Relaxed surfaces of Rb2TiTe3O12 (R-3m)

Miller indices refer to the conventional cell with roughly a = 7.2 Å, c = 17.5 Å. A slab's termination, or an adsorbate's site, needn't be the most stable one. Unless it was free, the lattice is the bulk crystal's, which may come from another functional.

A (11-20) slab with OH added as an adsorbate (1 H, 73 O, 12 Rb, 18 Te and 6 Ti atoms, net moment 1 μB), relaxed in r2SCAN with the first 74 atoms held:
110
Lattice="12.3562 0 0 4.1734 11.7168 0 0 0 26.6715" pbc="T T F"
Te 9.515 0.014 6.625
Te 5.413 5.917 6.619
O 9.439 1.86 6.889
O 7.156 5.447 6.912
O 5.381 7.757 6.884
O 15.437 11.292 6.918
O 11.372 3.902 7.116
O 7.344 9.756 7.136
O 10.052 6.489 7.846
O 1.797 0.661 7.89
O 4.526 5.378 8.241
O 12.813 11.178 8.243
Te 10.393 2.998 8.313
Te 6.336 8.885 8.333
O 8.784 3.977 8.385
O 11.334 6.415 8.431
O 4.734 9.863 8.363
O 3.073 0.496 8.463
Ti 8.378 5.864 8.547
Ti 0.128 0.014 8.576
O 11.77 1.721 8.588
Rb 1.655 3.544 8.563
O 7.687 7.58 8.616
Rb 9.954 9.414 8.56
Rb 6.438 2.38 8.778
Rb 14.776 8.316 8.822
O 9.355 1.83 9.63
O 5.259 7.713 9.629
O 6.841 5.26 9.719
O 15.108 11.1 9.725
O 11.093 3.904 9.96
O 7.002 9.761 9.998
Te 5.133 5.869 10.131
Te 13.397 11.695 10.147
O 1.045 0.143 10.24
O 9.311 6.001 10.211
Te 11.185 5.806 10.329
Te 7.101 11.67 10.391
O 7.423 0.346 10.501
O 4.776 3.985 10.51
O 13.048 5.628 10.512
O 3.334 6.251 10.544
O 8.979 11.494 10.471
O 13.042 9.81 10.556
O 3.063 1.905 10.689
O 11.288 7.72 10.78
Rb 8.301 3.63 11.817
Ti 6.091 0.057 11.939
O 9.869 0.441 11.939
Ti 14.38 5.924 11.931
O 5.766 6.354 11.933
O 5.606 1.965 11.952
Te 4.003 2.971 11.983
O 2.484 4.085 11.989
O 13.842 7.793 11.982
Te 12.266 8.815 12.035
Rb 8.274 8.137 12.097
O 10.731 9.874 12.068
O 10.78 5.345 12.156
Rb 4.214 9.752 12.156
O 6.694 11.273 12.219
Rb 12.492 2.127 12.254
O 7.491 0.497 13.283
O 4.891 4.079 13.323
O 3.353 6.403 13.317
O 9.051 11.386 13.267
O 3.237 1.995 13.432
O 13.126 9.87 13.41
O 13.191 5.552 13.46
O 11.557 7.775 13.57
Te 9.241 0.049 13.744
Te 5.109 5.956 13.706
Te 11.411 5.86 13.88
Te 3.167 0.081 14.032
O 9.492 1.972 14.169
O 6.907 5.42 14.152
O 5.475 7.739 14.212
O 15.12 11.323 14.249
O 11.219 3.973 14.291
O 7.203 9.824 14.344
O 1.342 0.426 14.363
O 9.62 6.324 14.38
Rb 6.3 2.21 15.151
Rb 14.528 8.315 15.327
Ti 8.157 5.802 15.411
O 4.589 9.748 15.407
Rb 1.857 3.374 15.486
Rb 10.096 9.698 15.457
O 3.959 0.557 15.593
O 4.503 5.382 15.565
O 12.598 11.486 15.557
Te 10.323 2.89 15.669
O 8.828 4.086 15.654
Te 6.22 8.887 15.714
O 11.877 1.849 15.787
O 11.99 6.087 15.813
O 7.666 7.617 15.78
Ti 4.29 11.657 15.841
O 10.991 5.525 16.698
O 9.437 1.9 17.016
O 11.286 4.185 16.975
O 6.986 5.324 17.03
O 5.181 7.685 17.038
O 15.097 11.097 17.042
O 5.491 11.603 17.071
O 6.848 9.87 17.162
Te 5.24 5.841 17.266
O 12.722 9.592 17.297
Te 13.353 11.57 17.322
H 12.682 9.251 18.198

A (11-20) slab with OH added as an adsorbate (1 H, 73 O, 12 Rb, 18 Te and 6 Ti atoms, net moment 1 μB), relaxed in r2SCAN with the first 74 atoms held:
110
Lattice="12.3562 0 0 4.1734 11.7168 0 0 0 26.6715" pbc="T T F"
Te 9.515 0.014 6.625
Te 5.413 5.917 6.619
O 9.439 1.86 6.889
O 7.156 5.447 6.912
O 5.381 7.757 6.884
O 15.437 11.292 6.918
O 11.372 3.902 7.116
O 7.344 9.756 7.136
O 10.052 6.489 7.846
O 1.797 0.661 7.89
O 4.526 5.378 8.241
O 12.813 11.178 8.243
Te 10.393 2.998 8.313
Te 6.336 8.885 8.333
O 8.784 3.977 8.385
O 11.334 6.415 8.431
O 4.734 9.863 8.363
O 3.073 0.496 8.463
Ti 8.378 5.864 8.547
Ti 0.128 0.014 8.576
O 11.77 1.721 8.588
Rb 1.655 3.544 8.563
O 7.687 7.58 8.616
Rb 9.954 9.414 8.56
Rb 6.438 2.38 8.778
Rb 14.776 8.316 8.822
O 9.355 1.83 9.63
O 5.259 7.713 9.629
O 6.841 5.26 9.719
O 15.108 11.1 9.725
O 11.093 3.904 9.96
O 7.002 9.761 9.998
Te 5.133 5.869 10.131
Te 13.397 11.695 10.147
O 1.045 0.143 10.24
O 9.311 6.001 10.211
Te 11.185 5.806 10.329
Te 7.101 11.67 10.391
O 7.423 0.346 10.501
O 4.776 3.985 10.51
O 13.048 5.628 10.512
O 3.334 6.251 10.544
O 8.979 11.494 10.471
O 13.042 9.81 10.556
O 3.063 1.905 10.689
O 11.288 7.72 10.78
Rb 8.301 3.63 11.817
Ti 6.091 0.057 11.939
O 9.869 0.441 11.939
Ti 14.38 5.924 11.931
O 5.766 6.354 11.933
O 5.606 1.965 11.952
Te 4.003 2.971 11.983
O 2.484 4.085 11.989
O 13.842 7.793 11.982
Te 12.266 8.815 12.035
Rb 8.274 8.137 12.097
O 10.731 9.874 12.068
O 10.78 5.345 12.156
Rb 4.214 9.752 12.156
O 6.694 11.273 12.219
Rb 12.492 2.127 12.254
O 7.491 0.497 13.283
O 4.891 4.079 13.323
O 3.353 6.403 13.317
O 9.051 11.386 13.267
O 3.237 1.995 13.432
O 13.126 9.87 13.41
O 13.191 5.552 13.46
O 11.557 7.775 13.57
Te 9.241 0.049 13.744
Te 5.109 5.956 13.706
Te 11.411 5.86 13.88
Te 3.167 0.081 14.032
O 5.597 7.897 14.009
O 7.012 5.366 14.142
O 11.192 3.961 14.235
O 9.416 1.945 14.258
O 15.094 11.323 14.292
O 1.348 0.388 14.356
O 9.657 6.298 14.403
O 7.279 9.883 14.485
Rb 6.23 2.356 15.173
Rb 14.66 8.27 15.228
Rb 10.086 9.572 15.265
Ti 8.161 5.78 15.436
O 3.919 0.574 15.634
Te 10.356 2.946 15.635
Te 6.215 8.746 15.64
O 4.666 9.778 15.59
O 12.624 11.382 15.638
O 8.841 4.022 15.723
O 7.747 7.61 15.654
O 11.83 1.871 15.782
O 12.01 6.082 15.815
Ti 4.377 11.711 15.92
Rb 2.124 2.994 16.071
O 4.5 4.742 16.434
O 11.023 5.532 16.707
O 5.117 7.456 16.7
H 7.796 11.069 16.837
O 11.323 4.178 16.965
O 1.276 0.368 17.104
O 9.455 1.931 17.123
O 7.171 5.403 17.096
O 15.107 11.084 17.14
Te 9.265 0.058 17.318
O 8.044 10.2 17.265
O 6.805 9.5 17.38
Te 5.426 5.79 17.604

A (11-20) slab with OH added as an adsorbate (1 H, 73 O, 12 Rb, 18 Te and 6 Ti atoms, net moment 1 μB), relaxed in r2SCAN with the first 74 atoms held:
110
Lattice="12.3562 0 0 4.1734 11.7168 0 0 0 26.6715" pbc="T T F"
Te 9.515 0.014 6.625
Te 5.413 5.917 6.619
O 9.439 1.86 6.889
O 7.156 5.447 6.912
O 5.381 7.757 6.884
O 15.437 11.292 6.918
O 11.372 3.902 7.116
O 7.344 9.756 7.136
O 10.052 6.489 7.846
O 1.797 0.661 7.89
O 4.526 5.378 8.241
O 12.813 11.178 8.243
Te 10.393 2.998 8.313
Te 6.336 8.885 8.333
O 8.784 3.977 8.385
O 11.334 6.415 8.431
O 4.734 9.863 8.363
O 3.073 0.496 8.463
Ti 8.378 5.864 8.547
Ti 0.128 0.014 8.576
O 11.77 1.721 8.588
Rb 1.655 3.544 8.563
O 7.687 7.58 8.616
Rb 9.954 9.414 8.56
Rb 6.438 2.38 8.778
Rb 14.776 8.316 8.822
O 9.355 1.83 9.63
O 5.259 7.713 9.629
O 6.841 5.26 9.719
O 15.108 11.1 9.725
O 11.093 3.904 9.96
O 7.002 9.761 9.998
Te 5.133 5.869 10.131
Te 13.397 11.695 10.147
O 1.045 0.143 10.24
O 9.311 6.001 10.211
Te 11.185 5.806 10.329
Te 7.101 11.67 10.391
O 7.423 0.346 10.501
O 4.776 3.985 10.51
O 13.048 5.628 10.512
O 3.334 6.251 10.544
O 8.979 11.494 10.471
O 13.042 9.81 10.556
O 3.063 1.905 10.689
O 11.288 7.72 10.78
Rb 8.301 3.63 11.817
Ti 6.091 0.057 11.939
O 9.869 0.441 11.939
Ti 14.38 5.924 11.931
O 5.766 6.354 11.933
O 5.606 1.965 11.952
Te 4.003 2.971 11.983
O 2.484 4.085 11.989
O 13.842 7.793 11.982
Te 12.266 8.815 12.035
Rb 8.274 8.137 12.097
O 10.731 9.874 12.068
O 10.78 5.345 12.156
Rb 4.214 9.752 12.156
O 6.694 11.273 12.219
Rb 12.492 2.127 12.254
O 7.491 0.497 13.283
O 4.891 4.079 13.323
O 3.353 6.403 13.317
O 9.051 11.386 13.267
O 3.237 1.995 13.432
O 13.126 9.87 13.41
O 13.191 5.552 13.46
O 11.557 7.775 13.57
Te 9.241 0.049 13.744
Te 5.109 5.956 13.706
Te 11.411 5.86 13.88
Te 3.167 0.081 14.032
O 5.63 7.898 13.926
O 11.201 3.955 14.237
O 6.989 5.349 14.18
O 9.437 1.937 14.257
O 15.097 11.316 14.295
O 1.337 0.383 14.373
O 9.656 6.284 14.401
O 7.254 9.879 14.474
Rb 6.202 2.356 15.216
Rb 14.612 8.221 15.236
Rb 10.021 9.642 15.292
Ti 8.165 5.778 15.454
O 3.936 0.562 15.611
Te 10.368 2.943 15.637
O 7.772 7.625 15.602
Te 6.192 8.699 15.59
O 4.646 9.743 15.586
O 12.611 11.386 15.631
O 8.849 4.013 15.724
O 11.837 1.85 15.796
O 12.011 6.08 15.817
Ti 4.335 11.679 15.865
Rb 2.222 2.847 16.276
O 5.072 7.238 16.426
O 11.029 5.524 16.709
O 4.563 4.54 16.848
O 11.335 4.17 16.967
O 9.466 1.921 17.123
O 7.228 5.455 17.131
O 15.079 11.047 17.11
O 1.19 0.24 17.152
Te 9.252 0.051 17.311
O 6.895 9.279 17.352
Te 5.493 5.847 17.696
H 5.701 10.626 17.953
O 5.873 9.681 18.26

A (11-20) slab (72 O, 12 Rb, 18 Te and 6 Ti atoms), relaxed in r2SCAN with the first 74 atoms held:
108
Lattice="12.3562 0 0 4.1734 11.7168 0 0 0 26.6715" pbc="T T F"
Te 9.515 0.014 6.625
Te 5.413 5.917 6.619
O 9.439 1.86 6.889
O 7.156 5.447 6.912
O 5.381 7.757 6.884
O 15.437 11.292 6.918
O 11.372 3.902 7.116
O 7.344 9.756 7.136
O 10.052 6.489 7.846
O 1.797 0.661 7.89
O 4.526 5.378 8.241
O 12.813 11.178 8.243
Te 10.393 2.998 8.313
Te 6.336 8.885 8.333
O 8.784 3.977 8.385
O 11.334 6.415 8.431
O 4.734 9.863 8.363
O 3.073 0.496 8.463
Ti 8.378 5.864 8.547
Ti 0.128 0.014 8.576
O 11.77 1.721 8.588
Rb 1.655 3.544 8.563
O 7.687 7.58 8.616
Rb 9.954 9.414 8.56
Rb 6.438 2.38 8.778
Rb 14.776 8.316 8.822
O 9.355 1.83 9.63
O 5.259 7.713 9.629
O 6.841 5.26 9.719
O 15.108 11.1 9.725
O 11.093 3.904 9.96
O 7.002 9.761 9.998
Te 5.133 5.869 10.131
Te 13.397 11.695 10.147
O 1.045 0.143 10.24
O 9.311 6.001 10.211
Te 11.185 5.806 10.329
Te 7.101 11.67 10.391
O 7.423 0.346 10.501
O 4.776 3.985 10.51
O 13.048 5.628 10.512
O 3.334 6.251 10.544
O 8.979 11.494 10.471
O 13.042 9.81 10.556
O 3.063 1.905 10.689
O 11.288 7.72 10.78
Rb 8.301 3.63 11.817
Ti 6.091 0.057 11.939
O 9.869 0.441 11.939
Ti 14.38 5.924 11.931
O 5.766 6.354 11.933
O 5.606 1.965 11.952
Te 4.003 2.971 11.983
O 2.484 4.085 11.989
O 13.842 7.793 11.982
Te 12.266 8.815 12.035
Rb 8.274 8.137 12.097
O 10.731 9.874 12.068
O 10.78 5.345 12.156
Rb 4.214 9.752 12.156
O 6.694 11.273 12.219
Rb 12.492 2.127 12.254
O 7.491 0.497 13.283
O 4.891 4.079 13.323
O 3.353 6.403 13.317
O 9.051 11.386 13.267
O 3.237 1.995 13.432
O 13.126 9.87 13.41
O 13.191 5.552 13.46
O 11.557 7.775 13.57
Te 9.241 0.049 13.744
Te 5.109 5.956 13.706
Te 11.411 5.86 13.88
Te 3.167 0.081 14.032
O 6.901 5.364 14.114
O 9.406 1.949 14.243
O 11.189 3.967 14.246
O 9.62 6.253 14.346
O 5.399 7.736 14.31
O 7.188 9.83 14.338
O 15.093 11.321 14.299
O 1.353 0.413 14.392
Rb 6.259 2.251 15.083
Rb 14.75 8.336 15.2
Ti 8.14 5.767 15.373
Rb 9.867 9.707 15.545
O 3.964 0.573 15.594
Te 10.33 2.946 15.63
O 4.52 5.351 15.575
O 7.703 7.519 15.592
O 12.605 11.4 15.636
O 8.798 4.009 15.7
O 4.722 9.796 15.686
O 11.802 1.881 15.771
O 11.956 6.099 15.824
Te 6.348 8.888 15.831
Rb 2.061 2.903 16.027
Ti 4.37 11.715 15.953
O 10.953 5.543 16.694
O 11.261 4.194 16.97
O 7.018 5.296 17.005
O 9.432 1.936 17.12
O 5.267 7.642 17.118
O 15.076 11.075 17.136
O 1.187 0.459 17.17
O 7.268 9.621 17.174
Te 9.242 0.062 17.32
Te 5.269 5.799 17.271

A (11-20) slab (72 O, 12 Rb, 18 Te and 6 Ti atoms), relaxed in HSE06+D4 with the first 74 atoms held:
108
Lattice="12.3562 0 0 4.1734 11.7168 0 0 0 26.6715" pbc="T T F"
Te 9.515 0.014 6.625
Te 5.413 5.917 6.619
O 9.439 1.86 6.889
O 7.156 5.447 6.912
O 5.381 7.757 6.884
O 15.437 11.292 6.918
O 11.372 3.902 7.116
O 7.344 9.756 7.136
O 10.052 6.489 7.846
O 1.797 0.661 7.89
O 4.526 5.378 8.241
O 12.813 11.178 8.243
Te 10.393 2.998 8.313
Te 6.336 8.885 8.333
O 8.784 3.977 8.385
O 11.334 6.415 8.431
O 4.734 9.863 8.363
O 3.073 0.496 8.463
Ti 8.378 5.864 8.547
Ti 0.128 0.014 8.576
O 11.77 1.721 8.588
Rb 1.655 3.544 8.563
O 7.687 7.58 8.616
Rb 9.954 9.414 8.56
Rb 6.438 2.38 8.778
Rb 14.776 8.316 8.822
O 9.355 1.83 9.63
O 5.259 7.713 9.629
O 6.841 5.26 9.719
O 15.108 11.1 9.725
O 11.093 3.904 9.96
O 7.002 9.761 9.998
Te 5.133 5.869 10.131
Te 13.397 11.695 10.147
O 1.045 0.143 10.24
O 9.311 6.001 10.211
Te 11.185 5.806 10.329
Te 7.101 11.67 10.391
O 7.423 0.346 10.501
O 4.776 3.985 10.51
O 13.048 5.628 10.512
O 3.334 6.251 10.544
O 8.979 11.494 10.471
O 13.042 9.81 10.556
O 3.063 1.905 10.689
O 11.288 7.72 10.78
Rb 8.301 3.63 11.817
Ti 6.091 0.057 11.939
O 9.869 0.441 11.939
Ti 14.38 5.924 11.931
O 5.766 6.354 11.933
O 5.606 1.965 11.952
Te 4.003 2.971 11.983
O 2.484 4.085 11.989
O 13.842 7.793 11.982
Te 12.266 8.815 12.035
Rb 8.274 8.137 12.097
O 10.731 9.874 12.068
O 10.78 5.345 12.156
Rb 4.214 9.752 12.156
O 6.694 11.273 12.219
Rb 12.492 2.127 12.254
O 7.491 0.497 13.283
O 4.891 4.079 13.323
O 3.353 6.403 13.317
O 9.051 11.386 13.267
O 3.237 1.995 13.432
O 13.126 9.87 13.41
O 13.191 5.552 13.46
O 11.557 7.775 13.57
Te 9.241 0.049 13.744
Te 5.109 5.956 13.706
Te 11.411 5.86 13.88
Te 3.167 0.081 14.032
O 6.896 5.375 14.101
O 9.416 1.939 14.227
O 11.179 3.974 14.218
O 9.631 6.249 14.342
O 5.405 7.728 14.3
O 7.183 9.839 14.326
O 15.083 11.317 14.29
O 1.368 0.416 14.392
Rb 6.237 2.231 15.06
Rb 14.753 8.348 15.189
Ti 8.142 5.771 15.337
O 3.964 0.566 15.585
Te 10.33 2.953 15.588
O 4.545 5.364 15.559
O 7.691 7.509 15.552
Rb 9.829 9.746 15.612
O 12.62 11.418 15.619
O 11.787 1.879 15.713
O 8.808 4.015 15.65
O 4.739 9.801 15.666
O 11.946 6.067 15.811
Te 6.346 8.88 15.79
Ti 0.197 0.003 15.936
Rb 2.039 2.91 15.999
O 10.959 5.52 16.658
O 11.256 4.182 16.918
O 7.042 5.309 16.97
O 9.45 1.95 17.073
O 5.29 7.639 17.074
O 7.272 9.598 17.13
O 15.075 11.095 17.108
O 1.154 0.474 17.152
Te 5.303 5.81 17.236
Te 9.256 0.092 17.284

A (11-20) slab with OH added as an adsorbate (1 H, 73 O, 12 Rb, 18 Te and 6 Ti atoms, net moment 1 μB), relaxed in HSE06+D4 with the first 74 atoms held:
110
Lattice="12.3562 0 0 4.1734 11.7168 0 0 0 26.6715" pbc="T T F"
Te 9.515 0.014 6.625
Te 5.413 5.917 6.619
O 9.439 1.86 6.889
O 7.156 5.447 6.912
O 5.381 7.757 6.884
O 15.437 11.292 6.918
O 11.372 3.902 7.116
O 7.344 9.756 7.136
O 10.052 6.489 7.846
O 1.797 0.661 7.89
O 4.526 5.378 8.241
O 12.813 11.178 8.243
Te 10.393 2.998 8.313
Te 6.336 8.885 8.333
O 8.784 3.977 8.385
O 11.334 6.415 8.431
O 4.734 9.863 8.363
O 3.073 0.496 8.463
Ti 8.378 5.864 8.547
Ti 0.128 0.014 8.576
O 11.77 1.721 8.588
Rb 1.655 3.544 8.563
O 7.687 7.58 8.616
Rb 9.954 9.414 8.56
Rb 6.438 2.38 8.778
Rb 14.776 8.316 8.822
O 9.355 1.83 9.63
O 5.259 7.713 9.629
O 6.841 5.26 9.719
O 15.108 11.1 9.725
O 11.093 3.904 9.96
O 7.002 9.761 9.998
Te 5.133 5.869 10.131
Te 13.397 11.695 10.147
O 1.045 0.143 10.24
O 9.311 6.001 10.211
Te 11.185 5.806 10.329
Te 7.101 11.67 10.391
O 7.423 0.346 10.501
O 4.776 3.985 10.51
O 13.048 5.628 10.512
O 3.334 6.251 10.544
O 8.979 11.494 10.471
O 13.042 9.81 10.556
O 3.063 1.905 10.689
O 11.288 7.72 10.78
Rb 8.301 3.63 11.817
Ti 6.091 0.057 11.939
O 9.869 0.441 11.939
Ti 14.38 5.924 11.931
O 5.766 6.354 11.933
O 5.606 1.965 11.952
Te 4.003 2.971 11.983
O 2.484 4.085 11.989
O 13.842 7.793 11.982
Te 12.266 8.815 12.035
Rb 8.274 8.137 12.097
O 10.731 9.874 12.068
O 10.78 5.345 12.156
Rb 4.214 9.752 12.156
O 6.694 11.273 12.219
Rb 12.492 2.127 12.254
O 7.491 0.497 13.283
O 4.891 4.079 13.323
O 3.353 6.403 13.317
O 9.051 11.386 13.267
O 3.237 1.995 13.432
O 13.126 9.87 13.41
O 13.191 5.552 13.46
O 11.557 7.775 13.57
Te 9.241 0.049 13.744
Te 5.109 5.956 13.706
Te 11.411 5.86 13.88
Te 3.167 0.081 14.032
O 6.903 5.434 14.142
O 9.499 1.962 14.154
O 5.48 7.729 14.197
O 15.108 11.318 14.24
O 11.202 3.981 14.262
O 7.2 9.837 14.336
O 1.355 0.426 14.356
O 9.629 6.322 14.375
Rb 6.279 2.18 15.142
Rb 14.524 8.326 15.325
Ti 8.162 5.797 15.379
O 4.598 9.743 15.366
Rb 1.857 3.343 15.51
Rb 10.093 9.702 15.461
O 12.613 11.504 15.544
O 3.959 0.555 15.584
Te 10.33 2.893 15.628
O 8.839 4.092 15.608
O 4.532 5.394 15.552
O 11.87 1.854 15.735
O 7.654 7.621 15.742
Te 6.216 8.882 15.671
O 11.975 6.057 15.803
Ti 4.297 11.648 15.818
O 10.994 5.507 16.661
O 11.282 4.172 16.922
O 9.453 1.911 16.971
O 7.013 5.351 17.002
O 5.201 7.688 16.997
O 15.108 11.128 17.019
O 5.483 11.568 17.023
O 6.825 9.871 17.125
Te 5.275 5.858 17.233
O 12.755 9.625 17.286
Te 13.374 11.599 17.292
H 12.71 9.288 18.184
